Relaxed structures from a DFT study of interstitial Cu at the intrinsic stacking fault on (111) in GaAs (F-43m)

They can include metastable forms, forms that only their symmetry keeps from distorting, and reference structures, such as a clean host or a free molecule. Many lattices were held, and may come from another functional. Learned potentials proposed many of the starting structures, and made any amorphous part.

A periodic cell with the fault and a point defect at one site (96 As, 1 Cu and 96 Ga atoms, charge +1), relaxed in r2SCAN:
193
Lattice="12.0318 -6.9465 0 0 13.8931 0 0 0 26.2312" pbc="T T T"
As 10.023 -3.472 2.429
As 0 0 2.427
As 4.01 0 2.431
As 8.021 0 2.426
As 12.029 0.002 2.429
As 2.005 3.474 2.431
As 6.016 3.474 2.431
As 10.029 3.474 2.429
As 4.01 6.946 2.426
As 8.023 6.949 2.429
As 2.004 10.417 2.429
As 6.016 10.417 2.429
Ga 8.021 -4.631 3.247
Ga 12.029 -4.631 3.235
Ga 6.017 -1.161 3.235
Ga 10.025 -1.157 3.239
Ga 4.011 2.316 3.242
Ga 8.024 2.316 3.235
Ga 2.003 5.792 3.235
Ga 6.018 5.792 3.235
Ga 10.028 5.79 3.239
Ga 0 9.262 3.246
Ga 4.01 9.261 3.239
Ga 2.004 12.733 3.235
As 8.021 -4.631 5.71
As 12.023 -4.631 5.695
As 6.019 -1.166 5.695
As 10.024 -1.157 5.7
As 4.011 2.316 5.713
As 8.03 2.316 5.694
As 2 5.796 5.695
As 6.021 5.796 5.695
As 10.029 5.79 5.7
As 0 9.262 5.71
As 4.01 9.259 5.7
As 2.001 12.728 5.695
Ga 4.01 -2.316 6.5
Ga 8.024 -2.315 6.521
Ga 1.991 1.15 6.491
Ga 6.031 1.149 6.491
Ga 10.028 1.155 6.521
Ga -0.001 4.631 6.5
Ga 4.011 4.648 6.492
Ga 8.022 4.632 6.499
Ga 12.028 4.631 6.521
Ga 2.007 8.107 6.521
Ga 6.014 8.108 6.521
Ga 10.025 8.101 6.521
As 10.023 -5.785 8.982
As 8.018 -2.321 8.982
As 11.989 -2.292 8.96
As 1.937 1.118 8.962
As 6.084 1.116 8.962
As 10.03 1.162 8.982
As 4.009 4.711 8.962
As 8.062 4.655 8.959
As 1.999 8.104 8.982
As 6.022 8.105 8.982
As 4.009 11.529 8.96
As 0.002 11.573 8.982
Cu 4.011 2.316 9.22
Ga 6.024 -3.479 9.825
Ga 10.016 -3.478 9.825
Ga 4.011 -0.111 9.845
Ga 1.909 3.529 9.845
Ga 6.111 3.528 9.844
Ga 10.036 3.468 9.824
Ga -0.001 6.957 9.825
Ga 8.022 6.957 9.824
Ga 1.995 10.413 9.825
Ga 8.09 -0.039 9.876
Ga 11.964 6.907 9.876
Ga 4.011 7.026 9.876
As 10.025 -3.474 12.287
As 4.01 -0.014 12.296
As 8.027 -0.005 12.316
As 12.031 0 12.287
As 1.993 3.48 12.296
As 6.026 3.479 12.295
As 10.026 3.473 12.287
As 8.021 6.946 12.287
As 12.024 6.942 12.317
As 4.01 6.954 12.316
As 2.004 10.419 12.287
As 6.015 10.419 12.287
Ga 8.02 -2.327 13.127
Ga 12.018 -2.309 13.131
Ga 2.004 1.157 13.114
Ga 6.014 1.157 13.114
Ga 10.034 1.163 13.127
Ga 4.009 4.63 13.114
Ga 8.031 4.637 13.13
Ga 12.03 4.62 13.127
Ga 1.994 8.109 13.127
Ga 6.025 8.108 13.127
Ga 10.016 8.109 13.127
Ga 4.009 11.563 13.13
As 10.025 -5.788 15.586
As 8.02 -2.318 15.586
As 12.028 -2.314 15.588
As 2.006 1.158 15.575
As 6.015 1.158 15.575
As 10.028 1.159 15.586
As 4.01 4.63 15.575
As 8.023 4.632 15.587
As 2.002 8.105 15.586
As 6.018 8.105 15.586
As 0 11.576 15.586
As 4.01 11.574 15.588
Ga 6.017 -3.474 16.408
Ga 10.025 -3.473 16.408
Ga 0 0 16.4
Ga 4.011 0 16.399
Ga 8.021 0 16.4
Ga 2.005 3.474 16.399
Ga 6.016 3.473 16.4
Ga 10.027 3.473 16.408
Ga -0.001 6.948 16.408
Ga 4.01 6.947 16.4
Ga 8.022 6.948 16.408
Ga 2.004 10.419 16.408
As 4.01 0 18.849
As 2.005 3.473 18.849
As 6.015 3.473 18.85
As 4.01 6.945 18.85
As 6.015 -3.474 18.856
As 10.026 -3.473 18.856
As 0.001 0.001 18.85
As 8.019 0 18.85
As 12.03 0 18.856
As 10.026 3.474 18.856
As 8.021 6.946 18.856
As 2.005 10.419 18.856
Ga 8.021 -4.631 19.671
Ga 2.005 -1.157 19.667
Ga 6.015 -1.157 19.667
Ga 10.025 -1.157 19.669
Ga 0 2.316 19.667
Ga 4.01 2.315 19.666
Ga 8.02 2.316 19.667
Ga 2.005 5.788 19.667
Ga 6.015 5.788 19.667
Ga 10.027 5.79 19.669
Ga -0.001 9.262 19.671
Ga 4.01 9.26 19.669
As 8.02 -4.631 22.123
As 2.005 -1.157 22.12
As 6.014 -1.157 22.12
As 10.025 -1.157 22.122
As 0 2.316 22.12
As 4.01 2.316 22.119
As 8.019 2.316 22.12
As 2.004 5.788 22.12
As 6.015 5.788 22.12
As 10.027 5.789 22.122
As -0.001 9.262 22.123
As 4.01 9.261 22.121
Ga 10.027 -5.788 22.935
Ga 4.01 -2.316 22.935
Ga 8.02 -2.315 22.935
Ga 2.005 1.158 22.935
Ga 6.015 1.158 22.934
Ga 10.025 1.159 22.934
Ga -0.001 4.631 22.935
Ga 4.01 4.631 22.934
Ga 8.021 4.632 22.935
Ga 2.005 8.103 22.935
Ga 6.015 8.103 22.935
Ga 0.001 11.578 22.934
As 10.026 -5.788 25.389
As 4.01 -2.316 25.391
As 8.02 -2.316 25.389
As 2.005 1.158 25.39
As 6.015 1.158 25.39
As 10.025 1.159 25.389
As -0.001 4.631 25.392
As 4.01 4.631 25.39
As 8.021 4.631 25.391
As 2.004 8.104 25.389
As 6.016 8.103 25.389
As 0 11.578 25.389
Ga 10.025 -3.473 26.202
Ga 0 0 26.2
Ga 4.01 0.001 26.203
Ga 8.021 0 26.2
Ga 12.03 0.001 26.202
Ga 2.005 3.473 26.203
Ga 6.015 3.473 26.203
Ga 10.027 3.474 26.202
Ga 4.01 6.947 26.2
Ga 8.022 6.948 26.202
Ga 2.005 10.419 26.202
Ga 6.016 10.418 26.202

A periodic cell with the fault and a point defect at one site (96 As, 1 Cu and 96 Ga atoms, charge +1), relaxed in r2SCAN:
193
Lattice="12.0318 -6.9465 0 0 13.8931 0 0 0 26.2312" pbc="T T T"
As 6.016 -3.474 2.44
As 10.026 -3.473 2.44
As 0.001 0 2.438
As 4.011 0.001 2.439
As 8.02 0.001 2.437
As 2.006 3.473 2.439
As 6.015 3.473 2.439
As 10.026 3.473 2.439
As -0.001 6.946 2.44
As 4.01 6.945 2.437
As 8.021 6.946 2.44
As 2.005 10.419 2.439
Ga 8.021 -4.631 3.253
Ga 2.006 -1.158 3.253
Ga 6.016 -1.158 3.253
Ga 10.025 -1.157 3.252
Ga 0 2.316 3.253
Ga 4.011 2.316 3.254
Ga 8.021 2.316 3.253
Ga 2.005 5.789 3.253
Ga 6.016 5.789 3.253
Ga 10.028 5.789 3.252
Ga 0 9.262 3.252
Ga 4.011 9.261 3.252
As 8.021 -4.631 5.708
As 2.006 -1.158 5.709
As 6.015 -1.158 5.709
As 10.026 -1.157 5.708
As 0 2.316 5.709
As 4.011 2.316 5.71
As 8.021 2.317 5.709
As 2.005 5.789 5.709
As 6.016 5.789 5.709
As 10.028 5.79 5.708
As 0 9.262 5.707
As 4.011 9.262 5.708
Ga 10.027 -5.788 6.519
Ga 4.011 -2.316 6.521
Ga 8.021 -2.315 6.519
Ga 2.005 1.158 6.52
Ga 6.017 1.158 6.52
Ga 10.027 1.159 6.519
Ga 0 4.632 6.521
Ga 4.011 4.632 6.52
Ga 8.023 4.632 6.521
Ga 2.005 8.105 6.519
Ga 6.017 8.105 6.519
Ga 0.001 11.577 6.519
As 10.025 -5.788 8.975
As 8.021 -2.317 8.975
As 12.03 -2.314 8.979
As 2.004 1.157 8.977
As 6.017 1.158 8.977
As 10.028 1.158 8.975
As 4.011 4.632 8.977
As 8.023 4.632 8.979
As 2.004 8.105 8.975
As 6.017 8.106 8.975
As 0 11.576 8.975
As 4.011 11.576 8.979
Ga 6.018 -3.474 9.795
Ga 10.025 -3.474 9.795
Ga 4.011 -0.001 9.79
Ga 8.024 -0.002 9.788
Ga 2.005 3.474 9.79
Ga 6.017 3.474 9.79
Ga 10.028 3.472 9.795
Ga 0.001 6.949 9.795
Ga 8.021 6.949 9.795
Ga 12.029 6.945 9.787
Ga 4.011 6.951 9.788
Ga 2.004 10.419 9.795
As 6.019 -3.475 12.268
As 10.022 -3.477 12.268
As 4.01 -0.001 12.264
As 8.031 -0.007 12.26
As 2.004 3.473 12.264
As 6.015 3.473 12.265
As 10.029 3.47 12.268
As 12.02 6.94 12.26
As 0 6.951 12.268
As 4.009 6.959 12.26
As 8.019 6.951 12.268
As 2 10.418 12.268
Ga 8.02 -2.316 13.094
Ga 12.027 -2.315 13.07
Ga 1.993 1.151 13.06
Ga 6.026 1.151 13.061
Ga 10.025 1.156 13.093
Ga 4.009 4.643 13.061
Ga 8.022 4.632 13.071
Ga 12.029 4.631 13.093
Ga 2.004 8.104 13.094
Ga 6.014 8.104 13.094
Ga 10.025 8.103 13.093
Ga 4.009 11.574 13.07
As 11.987 -2.291 15.542
As 1.938 1.119 15.54
As 6.08 1.118 15.541
As 4.009 4.707 15.541
As 8.063 4.655 15.543
As 4.009 11.526 15.542
As 10.022 -5.785 15.567
As 8.017 -2.321 15.567
As 10.029 1.162 15.567
As 1.998 8.103 15.567
As 6.021 8.104 15.567
As 0.001 11.572 15.567
Cu 4.01 2.314 15.821
Ga 10.015 -3.478 16.405
Ga 4.009 -0.116 16.422
Ga 12.03 0.01 16.406
Ga 1.905 3.53 16.422
Ga 6.113 3.529 16.422
Ga 10.035 3.469 16.406
Ga 8.021 6.957 16.406
Ga 1.995 10.413 16.405
Ga 6.024 10.413 16.406
Ga 8.088 -0.038 16.455
Ga 11.963 6.907 16.456
Ga 4.01 7.024 16.455
As 10.021 -3.472 18.855
As 4.009 -0.013 18.863
As 8.02 -0.001 18.886
As 12.026 0.002 18.855
As 1.993 3.479 18.863
As 6.025 3.479 18.864
As 10.028 3.475 18.855
As 4.009 6.947 18.886
As 8.023 6.948 18.855
As 12.029 6.946 18.887
As 2.003 10.416 18.855
As 6.014 10.416 18.855
Ga 8.019 -4.631 19.681
Ga 12.019 -4.624 19.689
Ga 6.015 -1.171 19.689
Ga 10.032 -1.162 19.689
Ga 4.009 2.315 19.661
Ga 8.031 2.322 19.689
Ga 12.03 2.315 19.681
Ga 1.993 5.796 19.688
Ga 6.025 5.795 19.689
Ga 10.018 5.785 19.689
Ga 4.009 9.27 19.689
Ga 2.003 12.723 19.689
As 12.028 -4.63 22.135
As 6.014 -1.16 22.136
As 10.026 -1.159 22.136
As 4.009 2.315 22.115
As 8.021 2.317 22.136
As 12.029 2.316 22.13
As 2.001 5.79 22.135
As 6.016 5.789 22.136
As 10.023 5.788 22.136
As 4.008 9.264 22.136
As 8.019 9.262 22.13
As 2.004 12.733 22.136
Ga 2.005 1.159 22.945
Ga 6.013 1.158 22.945
Ga 4.009 4.63 22.945
Ga 4.009 -2.316 22.956
Ga 8.02 -2.317 22.952
Ga 12.03 -2.315 22.956
Ga 10.027 1.158 22.952
Ga 8.019 4.631 22.956
Ga 12.029 4.63 22.952
Ga 2.002 8.106 22.952
Ga 6.015 8.106 22.952
Ga 10.023 8.104 22.952
As 10.025 -5.788 25.402
As 4.01 -2.315 25.405
As 8.02 -2.316 25.402
As 2.006 1.159 25.397
As 6.013 1.159 25.397
As 10.025 1.158 25.402
As -0.001 4.631 25.405
As 4.009 4.629 25.397
As 8.02 4.631 25.405
As 2.004 8.104 25.402
As 6.015 8.104 25.402
As -0.001 11.577 25.402
Ga 6.016 -3.473 26.219
Ga 10.025 -3.473 26.219
Ga 0 0.001 26.216
Ga 4.01 0.001 26.217
Ga 8.019 0.001 26.215
Ga 2.005 3.473 26.217
Ga 6.014 3.473 26.217
Ga 10.026 3.473 26.218
Ga -0.001 6.947 26.219
Ga 4.01 6.946 26.215
Ga 8.021 6.947 26.218
Ga 2.004 10.42 26.218

A periodic cell with the fault and a point defect at one site (96 As, 1 Cu and 96 Ga atoms, charge +1), relaxed in r2SCAN:
193
Lattice="12.0318 -6.9465 0 0 13.8931 0 0 0 26.2312" pbc="T T T"
As 10.026 -3.473 2.433
As 0 0 2.434
As 4.01 0 2.433
As 8.019 0 2.433
As 12.03 0 2.434
As 2.004 3.473 2.433
As 6.015 3.473 2.434
As 10.026 3.474 2.433
As 4.01 6.945 2.433
As 8.021 6.946 2.433
As 2.005 10.419 2.433
As 6.015 10.419 2.434
Ga 8.021 -4.631 3.244
Ga 2.005 -1.158 3.246
Ga 6.015 -1.158 3.246
Ga 10.025 -1.157 3.245
Ga -0.001 2.316 3.246
Ga 4.01 2.315 3.245
Ga 8.021 2.316 3.246
Ga 2.004 5.789 3.246
Ga 6.016 5.789 3.246
Ga 10.027 5.79 3.245
Ga -0.001 9.262 3.244
Ga 4.01 9.261 3.245
As 8.02 -4.631 5.702
As 12.03 -4.631 5.705
As 6.015 -1.159 5.704
As 10.023 -1.156 5.703
As 4.01 2.315 5.703
As 8.022 2.316 5.704
As 2.004 5.789 5.704
As 6.016 5.789 5.704
As 10.029 5.79 5.704
As -0.001 9.262 5.702
As 4.01 9.258 5.704
As 2.004 12.734 5.705
Ga 10.024 -5.787 6.516
Ga 8.02 -2.318 6.516
Ga 12.028 -2.314 6.51
Ga 2.004 1.157 6.511
Ga 6.016 1.158 6.511
Ga 10.028 1.159 6.516
Ga 4.01 4.631 6.511
Ga 8.024 4.633 6.51
Ga 2.003 8.105 6.516
Ga 6.017 8.105 6.516
Ga 0 11.575 6.516
Ga 4.01 11.574 6.51
As 10.023 -5.786 8.976
As 8.019 -2.32 8.976
As 12.021 -2.31 8.97
As 2.005 1.158 8.973
As 6.016 1.158 8.972
As 10.029 1.161 8.976
As 4.01 4.632 8.973
As 8.03 4.637 8.97
As 2.001 8.105 8.976
As 6.019 8.106 8.976
As 0 11.574 8.976
As 4.01 11.566 8.97
Ga 6.015 -3.473 9.799
Ga 10.026 -3.473 9.799
Ga 4.011 -0.011 9.767
Ga 8.023 -0.001 9.777
Ga 1.995 3.48 9.767
Ga 6.025 3.479 9.768
Ga 10.027 3.474 9.799
Ga -0.001 6.946 9.8
Ga 4.01 6.95 9.778
Ga 8.022 6.947 9.799
Ga 12.03 6.946 9.778
Ga 2.005 10.419 9.799
As 4.012 -0.074 12.247
As 1.942 3.512 12.248
As 6.077 3.509 12.248
As 6.02 -3.472 12.273
As 10.022 -3.479 12.273
As 8.066 -0.026 12.251
As 10.028 3.468 12.273
As 11.988 6.921 12.251
As 0.003 6.95 12.273
As 4.01 6.999 12.251
As 8.017 6.951 12.273
As 1.998 10.42 12.273
Cu 4.007 2.313 12.583
Ga 8.021 -2.328 13.118
Ga 1.904 1.1 13.139
Ga 6.117 1.097 13.138
Ga 10.037 1.162 13.119
Ga 12.029 4.619 13.119
Ga 4.009 4.749 13.138
Ga 1.994 8.111 13.119
Ga 6.025 8.112 13.119
Ga 10.015 8.108 13.119
Ga 11.965 -2.28 13.165
Ga 8.083 4.667 13.164
Ga 4.008 11.503 13.165
As 10.026 -5.789 15.58
As 8.021 -2.316 15.58
As 12.025 -2.312 15.607
As 1.992 1.151 15.59
As 6.028 1.15 15.589
As 10.027 1.157 15.58
As 4.01 4.645 15.589
As 8.027 4.635 15.607
As 2.004 8.105 15.581
As 6.016 8.105 15.58
As -0.001 11.577 15.58
As 4.01 11.57 15.607
Ga 6.025 -3.478 16.414
Ga 10.018 -3.479 16.413
Ga 4.011 0 16.402
Ga 8.034 -0.008 16.417
Ga 2.005 3.474 16.402
Ga 6.016 3.474 16.401
Ga 10.035 3.468 16.413
Ga 12.018 6.939 16.418
Ga 0 6.957 16.414
Ga 4.01 6.962 16.417
Ga 8.021 6.957 16.413
Ga 1.996 10.415 16.413
As 6.017 -3.475 18.86
As 10.024 -3.474 18.86
As 4.01 0.001 18.851
As 8.023 -0.002 18.862
As 2.005 3.472 18.851
As 6.014 3.472 18.851
As 10.028 3.472 18.86
As -0.001 6.948 18.861
As 4.01 6.949 18.862
As 8.021 6.948 18.86
As 12.028 6.945 18.863
As 2.003 10.418 18.86
Ga 8.021 -4.631 19.681
Ga 2.005 -1.159 19.673
Ga 6.015 -1.158 19.673
Ga 10.028 -1.159 19.679
Ga -0.001 2.316 19.673
Ga 4.01 2.315 19.672
Ga 8.021 2.316 19.673
Ga 2.004 5.789 19.673
Ga 6.016 5.789 19.673
Ga 10.024 5.787 19.679
Ga 0 9.262 19.682
Ga 4.01 9.264 19.679
As 8.02 -4.631 22.13
As 2.005 -1.158 22.125
As 6.014 -1.158 22.124
As 10.026 -1.158 22.128
As 0 2.316 22.125
As 4.01 2.315 22.123
As 8.019 2.316 22.124
As 2.004 5.787 22.124
As 6.015 5.787 22.124
As 10.025 5.788 22.128
As -0.001 9.262 22.13
As 4.01 9.262 22.128
Ga 10.027 -5.789 22.943
Ga 4.01 -2.315 22.943
Ga 8.02 -2.315 22.943
Ga 2.005 1.158 22.941
Ga 6.015 1.158 22.941
Ga 10.025 1.158 22.943
Ga 0 4.631 22.943
Ga 4.01 4.63 22.941
Ga 8.02 4.631 22.943
Ga 2.005 8.103 22.943
Ga 6.015 8.103 22.942
Ga 0 11.578 22.943
As 10.027 -5.789 25.395
As 4.01 -2.316 25.395
As 8.02 -2.315 25.395
As 2.005 1.158 25.394
As 6.014 1.158 25.394
As 10.025 1.158 25.395
As 0 4.631 25.395
As 4.01 4.63 25.394
As 8.02 4.63 25.395
As 2.005 8.103 25.395
As 6.015 8.103 25.395
As 0 11.578 25.396
Ga 6.015 -3.474 26.209
Ga 10.026 -3.473 26.209
Ga 0 0.001 26.21
Ga 4.01 0 26.209
Ga 8.02 0 26.208
Ga 2.005 3.473 26.209
Ga 6.015 3.473 26.21
Ga 10.026 3.474 26.209
Ga -0.001 6.946 26.209
Ga 4.01 6.945 26.208
Ga 8.021 6.946 26.208
Ga 2.005 10.419 26.209

A periodic cell with the fault and a point defect at one site (96 As, 1 Cu and 96 Ga atoms, charge +1), relaxed in r2SCAN:
193
Lattice="12.0318 -6.9465 0 0 13.8931 0 0 0 26.2312" pbc="T T T"
As 6.02 -3.472 2.441
As 10.031 -3.472 2.441
As 0.002 0 2.444
As 4.013 0.001 2.44
As 8.025 0 2.442
As 2.008 3.474 2.44
As 6.02 3.475 2.441
As 10.029 3.474 2.442
As 0.004 6.948 2.441
As 4.014 6.948 2.442
As 8.024 6.947 2.442
As 2.009 10.422 2.441
Ga 8.025 -4.63 3.256
Ga 2.008 -1.156 3.256
Ga 6.019 -1.157 3.255
Ga 10.031 -1.156 3.256
Ga 0.004 2.316 3.256
Ga 4.014 2.317 3.254
Ga 8.025 2.316 3.256
Ga 2.008 5.79 3.255
Ga 6.019 5.79 3.256
Ga 10.029 5.789 3.257
Ga 0.004 9.264 3.256
Ga 4.015 9.264 3.256
As 8.023 -4.631 5.711
As 2.006 -1.157 5.711
As 6.017 -1.158 5.71
As 10.028 -1.156 5.71
As 0.001 2.315 5.711
As 4.013 2.316 5.709
As 8.023 2.316 5.71
As 2.006 5.789 5.71
As 6.018 5.789 5.71
As 10.027 5.789 5.711
As 0.002 9.263 5.71
As 4.013 9.262 5.71
Ga 10.028 -5.789 6.524
Ga 4.012 -2.316 6.522
Ga 8.023 -2.315 6.522
Ga 2.008 1.159 6.523
Ga 6.019 1.158 6.52
Ga 10.029 1.159 6.523
Ga 0.001 4.632 6.522
Ga 4.013 4.633 6.52
Ga 8.023 4.631 6.524
Ga 2.007 8.105 6.522
Ga 6.019 8.105 6.523
Ga 0.001 11.579 6.524
As 8.02 -2.316 8.977
As 12.027 -2.314 8.977
As 2.006 1.158 8.981
As 6.019 1.158 8.976
As 10.026 1.159 8.979
As 4.012 4.634 8.976
As 8.02 4.63 8.98
As 12.029 4.631 8.981
As 2.004 8.103 8.977
As 6.017 8.103 8.979
As 10.025 8.102 8.981
As 4.009 11.572 8.977
Ga 6.016 -3.475 9.796
Ga 10.023 -3.476 9.794
Ga 0 0 9.798
Ga 4.016 -0.004 9.784
Ga 8.023 -0.001 9.796
Ga 2.005 3.48 9.784
Ga 6.015 3.473 9.795
Ga 10.024 3.474 9.8
Ga -0.001 6.948 9.796
Ga 4.011 6.949 9.796
Ga 8.021 6.944 9.8
Ga 2.002 10.418 9.794
As 10.016 -3.478 12.265
As 4.031 -0.011 12.258
As 8.026 -0.001 12.267
As 12.029 0.002 12.267
As 2.005 3.497 12.258
As 6.015 3.473 12.267
As 10.022 3.476 12.272
As 8.021 6.942 12.272
As 12.029 6.945 12.276
As 4.012 6.953 12.267
As 1.996 10.414 12.265
As 6.015 10.417 12.267
Ga 2.027 1.171 12.997
Ga 8.016 -2.315 13.092
Ga 12.015 -2.314 13.078
Ga 6.026 1.16 13.084
Ga 10.027 1.161 13.092
Ga 4.017 4.64 13.084
Ga 8.016 4.629 13.099
Ga 12.029 4.626 13.096
Ga 2.002 8.1 13.092
Ga 6.018 8.104 13.093
Ga 10.02 8.105 13.096
Ga 4.003 11.563 13.078
As 1.956 1.13 15.501
As 8.011 -2.32 15.563
As 11.972 -2.301 15.551
As 6.024 1.15 15.557
As 10.022 1.159 15.563
As 4.007 4.642 15.557
As 8.001 4.62 15.572
As 12.012 4.617 15.566
As 1.996 8.098 15.563
As 6.014 8.101 15.563
As 10.004 8.095 15.566
As 3.993 11.52 15.551
Ga 4.06 -0.085 16.33
Ga 1.957 3.558 16.329
Ga 9.998 -3.492 16.4
Ga 8.03 -0.008 16.383
Ga 12.024 0.01 16.391
Ga 5.996 3.463 16.397
Ga 10.007 3.466 16.394
Ga 8.005 6.934 16.394
Ga 11.992 6.924 16.388
Ga 4.007 6.959 16.382
Ga 1.974 10.405 16.4
Ga 6.02 10.409 16.391
Cu 2.85 1.646 17.681
As 6.019 -3.474 18.845
As 0.007 0.004 18.846
As 8.056 0.019 18.837
As 10.03 3.48 18.848
As 0.001 6.95 18.845
As 8.028 6.947 18.848
As 4.044 6.968 18.837
As 10.012 -3.473 18.851
As 4.039 -0.066 18.891
As 1.962 3.532 18.891
As 6.028 3.481 18.855
As 1.998 10.407 18.851
Ga 11.999 -4.633 19.691
Ga 6.117 -1.179 19.691
Ga 10.04 -1.162 19.68
Ga 8.034 2.326 19.682
Ga 12.024 2.315 19.679
Ga 6.031 5.796 19.682
Ga 10.028 5.79 19.677
Ga 2.037 5.887 19.691
Ga 4.013 9.276 19.68
Ga 8.017 9.256 19.679
Ga 1.987 12.708 19.691
Ga 4.062 2.346 19.763
As 12.023 -4.632 22.137
As 6.02 -1.158 22.134
As 10.026 -1.157 22.129
As 8.025 2.318 22.131
As 12.03 2.314 22.13
As 2.007 5.792 22.134
As 6.02 5.79 22.131
As 10.029 5.79 22.129
As 4.012 9.261 22.129
As 8.019 9.261 22.13
As 2.001 12.727 22.137
As 4.003 2.311 22.18
Ga 12.028 -2.313 22.95
Ga 4.011 11.573 22.95
Ga 8.027 -2.32 22.955
Ga 1.984 1.145 22.959
Ga 6.031 1.155 22.959
Ga 10.028 1.157 22.953
Ga 4.016 4.645 22.959
Ga 8.025 4.633 22.952
Ga 12.026 4.626 22.956
Ga 2.004 8.111 22.955
Ga 6.016 8.106 22.953
Ga 10.019 8.101 22.956
As 10.028 -5.788 25.405
As 4.016 -2.315 25.4
As 8.026 -2.315 25.404
As 2.005 1.157 25.407
As 6.021 1.158 25.407
As 10.029 1.158 25.403
As 0.004 4.634 25.4
As 4.014 4.634 25.407
As 8.026 4.633 25.402
As 2.009 8.107 25.404
As 6.018 8.105 25.403
As 0.002 11.577 25.405
Ga 6.02 -3.473 26.22
Ga 10.032 -3.472 26.22
Ga 0 -0.001 26.224
Ga 4.014 0 26.219
Ga 8.026 0 26.223
Ga 2.008 3.475 26.219
Ga 6.022 3.476 26.221
Ga 10.029 3.473 26.221
Ga 0.003 6.949 26.22
Ga 4.014 6.95 26.222
Ga 8.023 6.947 26.222
Ga 2.009 10.422 26.22
